Relaxed surfaces of Hg4ZnTe5 (R3m)

Miller indices refer to the conventional cell with roughly a = 4.7 Å, c = 56.9 Å. A slab's termination, or an adsorbate's site, needn't be the most stable one. Unless it was free, the lattice is the bulk crystal's, which may come from another functional.

A (11-20) slab with C added as an adsorbate (1 C, 16 Hg, 20 Te and 4 Zn atoms), relaxed in RPBE with the first 20 atoms held:
41
Lattice="8.1559 0 0 2.7186 19.2407 0 0 0 21.3232" pbc="T T F"
Te 5.26 0.933 5.707
Te 2.531 4.887 5.715
Te 5.243 12.308 5.692
Te 2.545 16.24 5.709
Te 8.075 8.377 5.965
Hg 4.996 3.662 6.408
Hg 7.688 11.149 6.439
Hg 5.014 15.041 6.412
Hg 10.447 18.972 6.41
Zn 2.3 7.357 6.599
Hg 4.078 0.024 8.234
Te 1.359 1.048 8.234
Hg 1.359 3.954 8.234
Te 6.797 4.974 8.234
Zn 6.797 7.689 8.234
Te 4.078 8.47 8.234
Hg 4.078 11.388 8.234
Te 9.515 12.42 8.234
Hg 9.515 15.329 8.234
Te 6.797 16.355 8.234
Te 5.531 1.223 10.479
Zn 2.805 7.587 10.536
Te 8.226 8.382 10.45
Te 2.753 4.887 10.583
Te 5.498 12.537 10.585
Hg 5.588 4.109 10.745
Hg 8.166 11.349 10.664
Hg 0.131 0.258 10.76
Te 2.395 16.584 10.808
Hg 5.55 15.731 11
Zn 6.527 7.294 12.135
Hg 3.984 10.899 12.217
Hg 3.813 0.155 12.4
Hg 1.024 3.721 12.511
C 9.348 16.133 12.494
Te 4.124 8.164 12.822
Hg 9.53 14.083 12.975
Te 7.434 16.694 13.075
Te 1.316 0.992 13.295
Te 6.746 4.918 13.257
Te 9.505 11.448 13.302

A (11-20) slab with O added as an adsorbate (16 Hg, 1 O, 20 Te and 4 Zn atoms), relaxed in RPBE with the first 20 atoms held:
41
Lattice="8.1554 0 0 2.7185 19.2431 0 0 0 21.3228" pbc="T T F"
Te 5.26 0.933 5.706
Te 2.531 4.888 5.715
Te 5.242 12.31 5.692
Te 2.544 16.242 5.709
Te 8.075 8.378 5.965
Hg 4.996 3.663 6.407
Hg 7.687 11.15 6.438
Hg 5.014 15.043 6.412
Hg 10.447 18.974 6.41
Zn 2.3 7.358 6.599
Hg 4.078 0.024 8.234
Te 1.359 1.049 8.234
Hg 1.359 3.954 8.234
Te 6.796 4.974 8.234
Zn 6.796 7.69 8.234
Te 4.078 8.471 8.234
Hg 4.078 11.39 8.234
Te 9.515 12.422 8.234
Hg 9.515 15.331 8.234
Te 6.796 16.358 8.234
Te 8.267 8.531 10.405
Zn 2.736 7.76 10.527
Te 5.455 1.078 10.587
Te 2.775 4.996 10.566
Te 5.348 12.47 10.61
Te 2.719 16.425 10.576
Hg 5.561 4.031 10.728
Hg 8.132 11.501 10.724
Hg 5.494 15.432 10.741
Hg 0.086 0.145 10.75
Zn 6.864 7.278 12.265
Hg 1.094 3.684 12.425
Hg 3.387 11.363 12.362
Hg 9.097 15.232 12.407
Hg 6.446 19.062 12.443
O 5.639 8.658 12.7
Te 3.7 8.603 12.925
Te 1.262 0.992 13.237
Te 6.774 4.873 13.203
Te 9.15 12.521 13.228
Te 6.622 16.353 13.225

A (11-20) slab with O added as an adsorbate (16 Hg, 1 O, 20 Te and 4 Zn atoms), relaxed in RPBE with the first 20 atoms held:
41
Lattice="8.1554 0 0 2.7185 19.2431 0 0 0 21.3228" pbc="T T F"
Te 5.26 0.933 5.706
Te 2.531 4.888 5.715
Te 5.242 12.31 5.692
Te 2.544 16.242 5.709
Te 8.075 8.378 5.965
Hg 4.996 3.663 6.407
Hg 7.687 11.15 6.438
Hg 5.014 15.043 6.412
Hg 10.447 18.974 6.41
Zn 2.3 7.358 6.599
Hg 4.078 0.024 8.234
Te 1.359 1.049 8.234
Hg 1.359 3.954 8.234
Te 6.796 4.974 8.234
Zn 6.796 7.69 8.234
Te 4.078 8.471 8.234
Hg 4.078 11.39 8.234
Te 9.515 12.422 8.234
Hg 9.515 15.331 8.234
Te 6.796 16.358 8.234
Zn 2.926 7.496 10.499
Te 8.247 8.514 10.485
Te 5.45 1.036 10.599
Te 2.693 4.842 10.641
Te 5.391 12.436 10.62
Te 2.739 16.404 10.577
Hg 0.098 0.108 10.74
Hg 5.523 3.956 10.701
Hg 8.199 11.512 10.747
Hg 5.514 15.373 10.733
O 4.458 7.919 11.761
Zn 6.394 7.351 11.955
Hg 9.125 15.2 12.425
Hg 0.84 3.72 12.543
Hg 6.4 19.064 12.466
Hg 3.669 11.333 12.694
Te 1.206 1 13.248
Te 6.565 5.016 13.171
Te 9.293 12.491 13.232
Te 6.639 16.342 13.212
Te 4.201 8.74 13.623

A (11-20) slab with O added as an adsorbate (16 Hg, 1 O, 20 Te and 4 Zn atoms), relaxed in RPBE with the first 20 atoms held:
41
Lattice="8.1554 0 0 2.7185 19.2431 0 0 0 21.3228" pbc="T T F"
Te 5.26 0.933 5.706
Te 2.531 4.888 5.715
Te 5.242 12.31 5.692
Te 2.544 16.242 5.709
Te 8.075 8.378 5.965
Hg 4.996 3.663 6.407
Hg 7.687 11.15 6.438
Hg 5.014 15.043 6.412
Hg 10.447 18.974 6.41
Zn 2.3 7.358 6.599
Hg 4.078 0.024 8.234
Te 1.359 1.049 8.234
Hg 1.359 3.954 8.234
Te 6.796 4.974 8.234
Zn 6.796 7.69 8.234
Te 4.078 8.471 8.234
Hg 4.078 11.39 8.234
Te 9.515 12.422 8.234
Hg 9.515 15.331 8.234
Te 6.796 16.358 8.234
Zn 2.757 7.666 10.549
Te 8.191 8.511 10.464
Te 5.484 12.558 10.532
Te 2.778 16.488 10.525
Te 5.366 1.104 10.625
Te 2.714 4.954 10.577
Hg 5.527 4.048 10.73
Hg 8.179 11.47 10.711
Hg 8.168 0.305 10.771
Hg 5.648 15.631 10.836
Zn 6.449 7.444 12.146
Hg 3.804 11.12 12.271
Hg 9.81 14.771 12.342
Hg 0.929 3.812 12.48
Hg 6.332 19.104 12.532
Te 4.044 8.366 12.811
Te 6.641 5.03 13.197
Te 9.484 12.194 13.203
Te 1.142 1.107 13.269
Te 6.472 16.414 13.473
O 8.314 16.015 13.707

A (11-20) slab (16 Hg, 20 Te and 4 Zn atoms), relaxed in RPBE with the first 20 atoms held:
40
Lattice="8.1554 0 0 2.7185 19.2431 0 0 0 21.3228" pbc="T T F"
Te 5.26 0.933 5.706
Te 2.531 4.888 5.715
Te 5.242 12.31 5.692
Te 2.544 16.242 5.709
Te 8.075 8.378 5.965
Hg 4.996 3.663 6.407
Hg 7.687 11.15 6.438
Hg 5.014 15.043 6.412
Hg 10.447 18.974 6.41
Zn 2.3 7.358 6.599
Hg 4.078 0.024 8.234
Te 1.359 1.049 8.234
Hg 1.359 3.954 8.234
Te 6.796 4.974 8.234
Zn 6.796 7.69 8.234
Te 4.078 8.471 8.234
Hg 4.078 11.39 8.234
Te 9.515 12.422 8.234
Hg 9.515 15.331 8.234
Te 6.796 16.358 8.234
Te 8.187 8.527 10.476
Te 5.455 1.08 10.596
Te 2.733 4.951 10.579
Zn 2.744 7.678 10.561
Te 5.463 12.497 10.553
Te 2.739 16.408 10.587
Hg 5.544 4.038 10.734
Hg 8.213 11.49 10.727
Hg 0.09 0.143 10.752
Hg 5.516 15.463 10.75
Zn 6.438 7.456 12.163
Hg 3.693 11.186 12.349
Hg 9.188 15.102 12.444
Hg 0.985 3.731 12.478
Hg 6.458 19.046 12.477
Te 4.029 8.403 12.82
Te 1.261 1.005 13.236
Te 6.697 5.014 13.178
Te 9.416 12.364 13.198
Te 6.714 16.31 13.223

A (11-20) slab with CO added as an adsorbate (1 C, 16 Hg, 1 O, 20 Te and 4 Zn atoms), relaxed in RPBE with the first 20 atoms held:
42
Lattice="8.1554 0 0 2.7185 19.2431 0 0 0 21.3228" pbc="T T F"
Te 5.26 0.933 5.706
Te 2.531 4.888 5.715
Te 5.242 12.31 5.692
Te 2.544 16.242 5.709
Te 8.075 8.378 5.965
Hg 4.996 3.663 6.407
Hg 7.687 11.15 6.438
Hg 5.014 15.043 6.412
Hg 10.447 18.974 6.41
Zn 2.3 7.358 6.599
Hg 4.078 0.024 8.234
Te 1.359 1.049 8.234
Hg 1.359 3.954 8.234
Te 6.796 4.974 8.234
Zn 6.796 7.69 8.234
Te 4.078 8.471 8.234
Hg 4.078 11.39 8.234
Te 9.515 12.422 8.234
Hg 9.515 15.331 8.234
Te 6.796 16.358 8.234
Te 8.188 8.5 10.474
Te 5.474 12.493 10.549
Te 5.454 1.081 10.592
Te 2.717 4.946 10.595
Zn 2.768 7.674 10.556
Te 2.728 16.401 10.591
Hg 0.079 0.137 10.746
Hg 5.524 4.055 10.714
Hg 8.226 11.448 10.714
Hg 5.504 15.459 10.744
Hg 3.701 11.196 12.347
Zn 6.564 7.547 12.377
Hg 9.166 15.098 12.442
Hg 0.962 3.704 12.494
Hg 6.466 19.035 12.462
Te 4.034 8.41 12.819
Te 1.265 0.98 13.233
Te 6.671 4.98 13.178
Te 9.412 12.357 13.187
Te 6.7 16.302 13.222
C 7.433 8.369 14.389
O 7.707 8.563 15.477

A (11-20) slab with N added as an adsorbate (16 Hg, 1 N, 20 Te and 4 Zn atoms), relaxed in RPBE with the first 20 atoms held:
41
Lattice="8.1554 0 0 2.7185 19.2431 0 0 0 21.3228" pbc="T T F"
Te 5.26 0.933 5.706
Te 2.531 4.888 5.715
Te 5.242 12.31 5.692
Te 2.544 16.242 5.709
Te 8.075 8.378 5.965
Hg 4.996 3.663 6.407
Hg 7.687 11.15 6.438
Hg 5.014 15.043 6.412
Hg 10.447 18.974 6.41
Zn 2.3 7.358 6.599
Hg 4.078 0.024 8.234
Te 1.359 1.049 8.234
Hg 1.359 3.954 8.234
Te 6.796 4.974 8.234
Zn 6.796 7.69 8.234
Te 4.078 8.471 8.234
Hg 4.078 11.39 8.234
Te 9.515 12.422 8.234
Hg 9.515 15.331 8.234
Te 6.796 16.358 8.234
Te 2.85 4.981 10.535
Te 8.154 8.544 10.461
Te 5.469 12.485 10.543
Te 5.467 1.066 10.588
Zn 2.724 7.748 10.579
Te 2.744 16.349 10.591
Hg 0.041 0.056 10.713
Hg 8.234 11.478 10.717
Hg 5.535 15.427 10.735
Hg 5.788 4.129 10.884
Hg 3.664 11.248 12.336
Hg 1.446 3.418 12.364
Zn 6.492 7.786 12.426
Hg 9.186 15.055 12.441
Hg 6.574 18.898 12.403
Te 3.968 8.482 12.837
Te 1.327 0.777 13.223
Te 9.379 12.34 13.216
Te 6.711 16.213 13.242
Te 6.978 4.634 13.441
N 7.216 6.537 13.687

A (11-20) slab with N added as an adsorbate (16 Hg, 1 N, 20 Te and 4 Zn atoms), relaxed in RPBE with the first 20 atoms held:
41
Lattice="8.1554 0 0 2.7185 19.2431 0 0 0 21.3228" pbc="T T F"
Te 5.26 0.933 5.706
Te 2.531 4.888 5.715
Te 5.242 12.31 5.692
Te 2.544 16.242 5.709
Te 8.075 8.378 5.965
Hg 4.996 3.663 6.407
Hg 7.687 11.15 6.438
Hg 5.014 15.043 6.412
Hg 10.447 18.974 6.41
Zn 2.3 7.358 6.599
Hg 4.078 0.024 8.234
Te 1.359 1.049 8.234
Hg 1.359 3.954 8.234
Te 6.796 4.974 8.234
Zn 6.796 7.69 8.234
Te 4.078 8.471 8.234
Hg 4.078 11.39 8.234
Te 9.515 12.422 8.234
Hg 9.515 15.331 8.234
Te 6.796 16.358 8.234
Hg 5.177 4.084 10.478
Zn 2.824 7.499 10.509
Te 8.204 8.45 10.467
Te 5.496 12.41 10.52
Te 2.756 16.488 10.611
Hg 8.06 0.387 10.668
Te 5.268 1.112 10.713
Te 2.448 4.865 10.714
Hg 8.252 11.376 10.703
Hg 5.468 15.366 10.664
Zn 6.409 7.457 12.102
Hg 3.745 11.092 12.293
Hg 9.441 14.889 12.338
N 0.78 1.316 12.714
Te 4.001 8.336 12.801
Te 2.764 1.555 12.944
Hg 7.959 3.198 12.855
Te 6.115 5.077 13.231
Te 9.466 12.214 13.194
Hg 6.236 18.19 13.206
Te 6.72 15.541 13.301

A (11-20) slab with C added as an adsorbate (1 C, 16 Hg, 20 Te and 4 Zn atoms), relaxed in RPBE with the first 20 atoms held:
41
Lattice="8.1554 0 0 2.7185 19.2431 0 0 0 21.3228" pbc="T T F"
Te 5.26 0.933 5.706
Te 2.531 4.888 5.715
Te 5.242 12.31 5.692
Te 2.544 16.242 5.709
Te 8.075 8.378 5.965
Hg 4.996 3.663 6.407
Hg 7.687 11.15 6.438
Hg 5.014 15.043 6.412
Hg 10.447 18.974 6.41
Zn 2.3 7.358 6.599
Hg 4.078 0.024 8.234
Te 1.359 1.049 8.234
Hg 1.359 3.954 8.234
Te 6.796 4.974 8.234
Zn 6.796 7.69 8.234
Te 4.078 8.471 8.234
Hg 4.078 11.39 8.234
Te 9.515 12.422 8.234
Hg 9.515 15.331 8.234
Te 6.796 16.358 8.234
Te 8.229 8.387 10.446
Te 5.536 1.226 10.474
Zn 2.81 7.591 10.536
Te 2.758 4.89 10.577
Te 5.492 12.547 10.576
Hg 5.595 4.116 10.748
Hg 8.154 11.351 10.668
Hg 0.138 0.263 10.767
Te 2.389 16.591 10.783
Hg 5.525 15.774 11.042
Zn 6.54 7.304 12.151
Hg 3.984 10.91 12.215
Hg 3.836 0.137 12.407
Hg 1.039 3.725 12.518
C 9.378 16.13 12.486
Te 4.131 8.173 12.819
Hg 9.543 14.08 12.963
Te 7.469 16.696 13.085
Te 1.334 0.994 13.291
Te 6.751 4.914 13.255
Te 9.498 11.45 13.302

A (11-20) slab (20 Hg, 25 Te and 5 Zn atoms), relaxed in r2SCAN+rVV10:
50
Lattice="7.8771 0 0 2.6257 18.6368 0 0 0 23.3557" pbc="T T F"
Te 5.229 0.989 6.796
Te 5.212 11.974 6.84
Te 2.603 15.833 6.812
Te 2.584 4.884 6.852
Te 7.91 8.176 7.259
Hg 4.921 3.612 7.62
Hg 4.966 14.614 7.634
Hg 10.242 18.467 7.637
Hg 7.573 10.879 7.764
Zn 2.365 7.232 7.91
Hg 4.078 0.116 9.184
Hg 1.43 3.967 9.23
Hg 9.367 15.037 9.249
Hg 4.087 11.143 9.27
Te 1.426 1.12 9.4
Te 6.617 4.825 9.447
Te 9.332 12.185 9.441
Te 6.666 15.911 9.389
Zn 6.666 7.469 9.465
Te 4.078 8.293 9.54
Hg 0.082 0.12 11.678
Te 5.258 0.942 11.678
Hg 5.264 3.741 11.678
Te 2.648 4.83 11.678
Zn 2.705 7.48 11.678
Te 7.978 8.253 11.678
Hg 7.985 11.093 11.678
Te 5.328 12.075 11.678
Hg 5.346 14.899 11.678
Te 2.704 15.919 11.678
Te 4.078 8.293 13.815
Te 6.617 4.825 13.909
Zn 6.666 7.469 13.891
Te 9.332 12.185 13.915
Te 1.426 1.12 13.956
Te 6.666 15.911 13.966
Hg 1.43 3.967 14.126
Hg 4.087 11.143 14.085
Hg 9.367 15.037 14.107
Hg 4.078 0.116 14.171
Zn 2.365 7.232 15.446
Hg 7.573 10.879 15.591
Hg 4.921 3.612 15.736
Hg 4.966 14.614 15.722
Hg 10.242 18.467 15.718
Te 7.91 8.176 16.097
Te 2.584 4.884 16.504
Te 5.212 11.974 16.516
Te 2.603 15.833 16.543
Te 5.229 0.989 16.559
